Relaxed structures: GaN/In0.125Al0.1875Ga0.6875N on In0.125Al0.1875Ga0.6875N(10−10)

Each layer is strained to the substrate's lattice, and an alloy is one quasirandom cell.

Bulk GaN, strained in its (10-10) plane (GaN), relaxed in r2SCAN+rVV10:
{"group": "Cmc2_1", "cell": {"a": 3.212, "b": 5.484, "c": 5.208}, "sites": [["Ga", "4a", 0, 0.3329, 0.2506], ["N", "4a", 0, 0.3319, 0.8744]]}

Bulk In0.125Al0.1875Ga0.6875N, strained in its (10-10) plane (3 Al, 11 Ga, 2 In and 16 N atoms), relaxed in r2SCAN+rVV10:
32
Lattice="10.416 0 0 0 6.424 0 0 -3.212 5.5603" pbc="T T T"
N 5.844 1.476 0.894
N 0.657 1.593 0.922
Ga 3.884 1.584 0.918
Ga 9.127 1.585 0.922
N 0.72 4.825 0.89
Ga 3.832 4.835 0.926
Ga 9.189 4.839 0.937
N 5.756 4.959 1
Ga 1.299 3.203 1.845
N 3.258 3.199 1.842
Ga 1.291 0.004 1.862
N 3.222 0.01 1.86
Al 6.488 -0.008 1.854
N 8.433 -0.006 1.896
In 6.51 3.221 1.857
N 8.638 3.219 1.859
N 5.827 -0.089 3.612
N 0.625 0.024 3.717
Ga 3.872 -0.012 3.697
Al 9.139 -0.01 3.695
N 0.73 3.183 3.73
Ga 3.814 3.219 3.722
Ga 9.2 3.226 3.719
N 5.729 3.313 3.774
Ga 1.289 -1.592 4.633
N 3.227 -1.59 4.641
Ga 6.495 -1.605 4.629
N 8.491 -1.572 4.609
Al 1.282 1.589 4.625
N 3.19 1.586 4.626
In 6.528 1.607 4.636
N 8.656 1.575 4.615

A superlattice of the two layers (6 Al, 54 Ga, 4 In and 64 N atoms), relaxed in r2SCAN:
128
Lattice="10.416 0 0 0 6.424 0 0 0 22.088" pbc="T T T"
N 0.64 1.61 0.895
Ga 3.901 1.616 0.901
N 5.871 1.634 0.933
Ga 9.1 1.617 0.881
N 0.702 4.817 0.857
Ga 3.852 4.817 0.922
Ga 9.163 4.816 0.901
N 5.792 4.816 1.096
Ga 1.297 0.006 1.8
N 3.251 0.017 1.816
Ga 1.295 3.209 1.809
N 3.246 3.202 1.827
N 8.468 3.222 1.808
N 8.466 6.423 1.79
Ga 6.497 0.021 1.86
Ga 6.502 3.21 1.889
N 0.651 0 3.644
Ga 9.108 0.003 3.644
Ga 3.899 0.006 3.657
N 5.861 0.016 3.695
N 0.651 3.215 3.65
Ga 3.897 3.211 3.663
N 5.857 3.203 3.709
Ga 9.111 3.214 3.653
Ga 1.294 1.606 4.56
N 3.251 1.607 4.567
Ga 6.508 1.609 4.597
N 8.469 1.607 4.562
Ga 1.296 4.82 4.561
N 3.255 4.821 4.561
Ga 6.503 4.821 4.577
N 8.465 4.822 4.559
N 0.654 1.608 6.405
Ga 3.897 1.607 6.405
N 5.858 1.612 6.42
Ga 9.113 1.608 6.405
N 0.653 4.816 6.404
Ga 3.898 4.818 6.402
N 5.86 4.814 6.41
Ga 9.11 4.817 6.403
Ga 1.294 -0.001 7.313
N 3.251 0 7.304
Ga 6.507 0.001 7.291
N 8.468 0.001 7.31
Ga 1.296 3.212 7.319
N 3.256 3.213 7.313
Ga 6.504 3.212 7.321
N 8.466 3.212 7.321
N 5.855 0.001 9.101
Ga 3.898 6.423 9.139
Ga 9.111 0 9.153
N 0.651 3.21 9.164
Ga 3.9 3.211 9.155
N 5.864 3.206 9.163
Ga 9.108 3.209 9.169
N 0.651 6.423 9.156
Ga 6.499 1.574 10.038
N 3.249 4.82 10.05
Ga 6.502 4.844 10.017
Ga 1.298 1.601 10.069
N 3.254 1.601 10.054
N 8.466 1.599 10.083
Ga 1.296 4.82 10.07
N 8.468 4.822 10.078
N 5.826 4.963 11.807
N 5.832 1.454 11.852
N 0.671 1.592 11.915
Ga 3.883 1.577 11.898
Ga 9.135 1.576 11.924
N 0.672 4.826 11.921
Ga 3.882 4.84 11.891
Ga 9.137 4.842 11.92
Ga 1.3 3.207 12.829
N 3.269 3.21 12.803
In 6.506 3.227 12.762
N 8.63 3.21 12.841
N 3.229 6.419 12.83
Al 6.499 6.398 12.784
Ga 1.293 6.423 12.852
N 8.431 6.419 12.891
N 5.827 6.311 14.543
N 0.629 0.024 14.701
N 0.732 3.178 14.71
Ga 3.824 3.219 14.683
Ga 9.198 3.222 14.692
N 5.743 3.312 14.699
Ga 3.877 6.406 14.664
Al 9.142 6.412 14.674
Al 1.289 1.588 15.599
N 3.2 1.585 15.589
In 6.523 1.593 15.574
N 8.651 1.571 15.583
Ga 1.292 4.828 15.605
N 3.232 4.83 15.607
Ga 6.501 4.812 15.584
N 8.495 4.849 15.577
N 0.721 1.61 17.417
Ga 3.842 1.622 17.45
N 5.85 4.694 17.415
N 0.66 4.808 17.449
Ga 3.891 4.797 17.441
Ga 9.126 4.8 17.445
Ga 9.185 1.624 17.458
N 5.769 1.736 17.515
In 6.503 0.006 18.419
N 8.632 0.007 18.379
Ga 1.294 3.216 18.377
N 3.226 3.222 18.376
Al 6.494 3.205 18.367
N 8.435 3.206 18.405
Ga 1.305 6.416 18.368
N 3.27 6.412 18.371
N 5.828 3.132 20.124
Ga 9.198 0.013 20.234
N 0.627 3.24 20.226
Ga 3.877 3.204 20.209
Al 9.139 3.206 20.193
N 0.733 6.396 20.248
Ga 3.82 0.01 20.254
N 5.74 0.096 20.364
Ga 1.288 1.626 21.141
N 8.492 1.648 21.099
Al 1.285 4.8 21.134
N 8.648 4.782 21.109
N 3.229 1.63 21.157
Ga 6.503 1.64 21.17
N 3.199 4.797 21.15
In 6.526 4.791 21.217
